Relaxed structures: R-3m Cs2O(10-14) on F-43m SiGe(110)

4 cells of Cs2O(10-14) on 6 of SiGe(110), with [20-2-1] along [1-10]; the film is strained by −0.2% and −2.5% in the plane and +1.4% along its normal. The learned potential PET-MAD placed the film on the substrate, for up to three pairs of terminations. DFT then relaxed up to 6 Å on each side of the interface, with the rest of the substrate held and the rest of the film rigid, and the same atoms of each slab alone.

The interface (56 Cs, 72 Ge, 12 H, 28 O and 72 Si atoms), relaxed in r2SCAN+rVV10:
240
Lattice="7.8213 0 0 0 16.5915 0 0 0 57.6" pbc="T T F"
H 1.962 3.64 6.924
H 5.872 3.64 6.924
H 1.962 9.171 6.924
H 5.872 9.171 6.924
H 1.962 14.701 6.924
H 5.872 14.701 6.924
H 0.014 0.519 6.953
H 3.924 0.519 6.953
H 0.014 6.05 6.953
H 3.924 6.05 6.953
H 0.014 11.581 6.953
H 3.924 11.581 6.953
Si 0.007 1.399 8.161
Si 3.918 1.399 8.161
Ge 1.963 2.748 8.176
Ge 5.874 2.748 8.176
Si 0.007 6.929 8.161
Si 3.918 6.929 8.161
Ge 1.963 8.278 8.176
Ge 5.874 8.278 8.176
Si 0.007 12.46 8.161
Si 3.918 12.46 8.161
Ge 1.963 13.809 8.176
Ge 5.874 13.809 8.176
Ge 0.007 0.002 10.096
Ge 3.918 0.002 10.096
Si 1.961 4.153 10.095
Si 5.872 4.153 10.095
Ge 0.007 5.533 10.096
Ge 3.918 5.533 10.096
Si 1.961 9.684 10.095
Si 5.872 9.684 10.095
Ge 0.007 11.063 10.096
Ge 3.918 11.063 10.096
Si 1.961 15.214 10.095
Si 5.872 15.214 10.095
Si 0.003 1.384 12.049
Si 3.913 1.384 12.049
Si 0.003 6.914 12.049
Si 3.913 6.914 12.049
Si 0.003 12.445 12.049
Si 3.913 12.445 12.049
Ge 1.959 2.767 12.051
Ge 5.87 2.767 12.051
Ge 1.959 8.297 12.051
Ge 5.87 8.297 12.051
Ge 1.959 13.828 12.051
Ge 5.87 13.828 12.051
Ge 0 0 14.004
Ge 3.911 0 14.004
Si 1.955 4.148 14.004
Si 5.866 4.148 14.004
Ge 0 5.53 14.004
Ge 3.911 5.53 14.004
Si 1.955 9.678 14.004
Si 5.866 9.678 14.004
Ge 0 11.061 14.004
Ge 3.911 11.061 14.004
Si 1.955 15.209 14.004
Si 5.866 15.209 14.004
Si 0 1.383 15.96
Si 3.911 1.383 15.96
Ge 1.955 2.765 15.96
Ge 5.866 2.765 15.96
Si 0 6.913 15.96
Si 3.911 6.913 15.96
Ge 1.955 8.296 15.96
Ge 5.866 8.296 15.96
Si 0 12.444 15.96
Si 3.911 12.444 15.96
Ge 1.955 13.826 15.96
Ge 5.866 13.826 15.96
Ge 0 0 17.915
Ge 3.911 0 17.915
Si 1.955 4.148 17.915
Si 5.866 4.148 17.915
Ge 0 5.53 17.915
Ge 3.911 5.53 17.915
Si 1.955 9.678 17.915
Si 5.866 9.678 17.915
Ge 0 11.061 17.915
Ge 3.911 11.061 17.915
Si 1.955 15.209 17.915
Si 5.866 15.209 17.915
Si 0 1.383 19.87
Si 3.911 1.383 19.87
Ge 1.955 2.765 19.87
Ge 5.866 2.765 19.87
Si 0 6.913 19.87
Si 3.911 6.913 19.87
Ge 1.955 8.296 19.87
Ge 5.866 8.296 19.87
Si 0 12.444 19.87
Si 3.911 12.444 19.87
Ge 1.955 13.826 19.87
Ge 5.866 13.826 19.87
Ge 0 0 21.826
Ge 3.911 0 21.826
Si 1.955 4.148 21.826
Si 5.866 4.148 21.826
Ge 0 5.53 21.826
Ge 3.911 5.53 21.826
Si 1.955 9.678 21.826
Si 5.866 9.678 21.826
Ge 0 11.061 21.826
Ge 3.911 11.061 21.826
Si 1.955 15.209 21.826
Si 5.866 15.209 21.826
Si 0 1.383 23.781
Si 3.911 1.383 23.781
Ge 1.955 2.765 23.781
Ge 5.866 2.765 23.781
Si 0 6.913 23.781
Si 3.911 6.913 23.781
Ge 1.955 8.296 23.781
Ge 5.866 8.296 23.781
Si 0 12.444 23.781
Si 3.911 12.444 23.781
Ge 1.955 13.826 23.781
Ge 5.866 13.826 23.781
Si 1.946 4.163 25.713
Si 5.846 4.156 25.718
Ge 3.89 5.541 25.749
Ge 7.797 5.537 25.747
Si 1.953 9.69 25.71
Si 5.849 9.692 25.716
Ge 0.001 0.014 25.755
Ge 3.932 0.005 25.76
Ge 3.907 11.091 25.771
Ge 7.818 11.068 25.757
Si 1.961 15.211 25.763
Si 5.883 15.18 25.797
Ge 1.888 8.263 27.648
Si 0.035 1.409 27.71
Si 3.929 1.366 27.749
Ge 1.99 2.773 27.676
Ge 5.879 2.765 27.685
Si 7.755 6.89 27.724
Ge 5.781 8.268 27.664
Ge 1.98 13.772 27.747
Si 3.844 6.858 27.754
Si 0.023 12.358 27.788
Si 3.98 12.435 27.775
Ge 5.925 13.855 27.837
Si 1.723 10.1 29.099
Si 1.974 4.596 29.186
Si 5.879 4.569 29.208
Si 5.625 10.066 29.172
Si 2.031 15.659 29.181
Ge 4.075 0.06 29.766
Ge 0.066 0.225 29.776
Si 6.071 15.243 29.833
Ge 0.005 5.785 29.901
Ge 3.679 11.235 29.92
Ge 7.595 11.165 29.947
Ge 3.928 5.765 29.967
O 6.195 14.573 31.278
Cs 1.146 13.505 32.142
Cs 2.017 1.698 32.359
Cs 1.656 9.287 32.794
Cs 5.939 1.02 32.91
Cs 5.872 8.807 32.956
Cs 5.362 12.551 33
Cs 1.726 5.29 33.055
Cs 5.949 4.968 33.188
O 0.16 11.492 33.592
O 0.152 2.911 33.69
O 0.126 7.197 33.899
Cs 6.886 15.157 35.615
O 4.871 9.161 35.651
O 5.11 0.648 35.778
O 4.837 4.916 35.835
Cs 3.024 2.816 35.925
Cs 2.943 7.126 35.949
Cs 3.01 11.267 35.878
Cs 3.106 15.322 35.856
Cs 6.903 11.096 36.032
O 5.047 13.323 35.955
Cs 6.847 2.852 36.149
Cs 6.722 7.062 36.235
Cs 4.665 0.773 38.749
Cs 4.665 4.921 38.749
Cs 4.665 9.068 38.749
Cs 4.665 13.216 38.749
O 2.767 2.879 38.812
O 2.767 7.027 38.812
O 2.767 11.175 38.812
O 2.767 15.323 38.812
Cs 0.876 0.856 38.869
Cs 0.876 5.003 38.869
Cs 0.876 9.151 38.869
Cs 0.876 13.299 38.869
O 0.667 0.805 41.736
Cs 2.565 2.847 41.673
O 0.667 4.953 41.736
Cs 2.565 6.995 41.673
O 0.667 9.101 41.736
Cs 2.565 11.142 41.673
O 0.667 13.249 41.736
Cs 2.565 15.29 41.673
Cs 6.597 2.929 41.793
Cs 6.597 7.077 41.793
Cs 6.597 11.225 41.793
Cs 6.597 15.373 41.793
Cs 0.465 0.773 44.597
Cs 0.465 4.921 44.597
Cs 0.465 9.068 44.597
Cs 0.465 13.216 44.597
Cs 4.497 0.856 44.717
O 6.388 2.879 44.66
Cs 4.497 5.003 44.717
O 6.388 7.027 44.66
Cs 4.497 9.151 44.717
O 6.388 11.175 44.66
Cs 4.497 13.299 44.717
O 6.388 15.323 44.66
Cs 2.234 2.891 47.399
Cs 2.234 7.039 47.399
Cs 2.234 11.187 47.399
Cs 2.234 15.335 47.399
Cs 6.092 2.9 47.571
Cs 6.092 7.048 47.571
Cs 6.092 11.196 47.571
Cs 6.092 15.344 47.571
O 4.171 0.816 47.657
O 4.171 4.964 47.657
O 4.171 9.112 47.657
O 4.171 13.259 47.657
O 1.307 2.898 49.983
O 1.307 7.046 49.983
O 1.307 11.194 49.983
O 1.307 15.341 49.983
Cs 3.321 0.827 50.368
Cs 3.321 4.975 50.368
Cs 3.321 9.123 50.368
Cs 3.321 13.271 50.368
Cs 7.543 0.816 50.687
Cs 7.543 4.964 50.687
Cs 7.543 9.112 50.687
Cs 7.543 13.26 50.687

The strained slab of R-3m Cs2O(10-14) alone (56 Cs and 28 O atoms), relaxed in r2SCAN+rVV10:
84
Lattice="7.8213 0 0 0 16.5915 0 0 0 32" pbc="T T F"
Cs 1.492 0.77 7.083
Cs 1.491 4.917 7.081
Cs 1.494 9.063 7.094
Cs 1.492 13.21 7.088
Cs 5.687 0.767 7.388
Cs 5.685 4.918 7.384
Cs 5.687 9.065 7.383
Cs 5.687 13.21 7.39
O 7.712 2.846 7.711
O 7.709 6.991 7.714
O 7.711 11.138 7.719
O 7.714 15.288 7.715
O 4.866 0.762 10.065
O 4.861 4.909 10.063
O 4.849 9.056 10.059
O 4.863 13.204 10.067
Cs 2.943 2.832 10.183
Cs 2.932 6.976 10.185
Cs 2.934 11.13 10.185
Cs 2.944 15.276 10.183
Cs 6.788 2.842 10.343
Cs 6.775 6.99 10.345
Cs 6.777 11.129 10.349
Cs 6.79 15.283 10.346
Cs 4.577 0.726 13.015
Cs 4.577 4.873 13.015
Cs 4.577 9.021 13.015
Cs 4.577 13.169 13.015
Cs 0.788 0.808 13.135
O 2.679 2.832 13.078
Cs 0.788 4.956 13.135
O 2.679 6.98 13.078
Cs 0.788 9.104 13.135
O 2.679 11.128 13.078
Cs 0.788 13.252 13.135
O 2.679 15.275 13.078
Cs 2.477 2.8 15.939
Cs 2.477 6.947 15.939
Cs 2.477 11.095 15.939
Cs 2.477 15.243 15.939
O 0.579 0.758 16.002
O 0.579 4.906 16.002
O 0.579 9.054 16.002
O 0.579 13.201 16.002
Cs 6.509 2.882 16.059
Cs 6.509 7.03 16.059
Cs 6.509 11.178 16.059
Cs 6.509 15.326 16.059
Cs 0.377 0.726 18.863
O 6.3 2.832 18.926
Cs 0.377 4.873 18.863
O 6.3 6.98 18.926
Cs 0.377 9.021 18.863
O 6.3 11.128 18.926
Cs 0.377 13.169 18.863
O 6.3 15.275 18.926
Cs 4.409 0.808 18.983
Cs 4.409 4.956 18.983
Cs 4.409 9.104 18.983
Cs 4.409 13.252 18.983
Cs 2.146 2.844 21.665
Cs 2.146 6.992 21.665
Cs 2.146 11.139 21.665
Cs 2.146 15.287 21.665
Cs 6.004 2.853 21.837
Cs 6.004 7.001 21.837
Cs 6.004 11.149 21.837
Cs 6.004 15.297 21.837
O 4.083 0.769 21.923
O 4.083 4.917 21.923
O 4.083 9.065 21.923
O 4.083 13.212 21.923
O 1.219 2.851 24.249
O 1.219 6.999 24.249
O 1.219 11.146 24.249
O 1.219 15.294 24.249
Cs 3.232 0.78 24.633
Cs 3.232 4.928 24.633
Cs 3.232 9.076 24.633
Cs 3.232 13.224 24.633
Cs 7.454 0.769 24.953
Cs 7.454 4.917 24.953
Cs 7.454 9.065 24.953
Cs 7.454 13.213 24.953
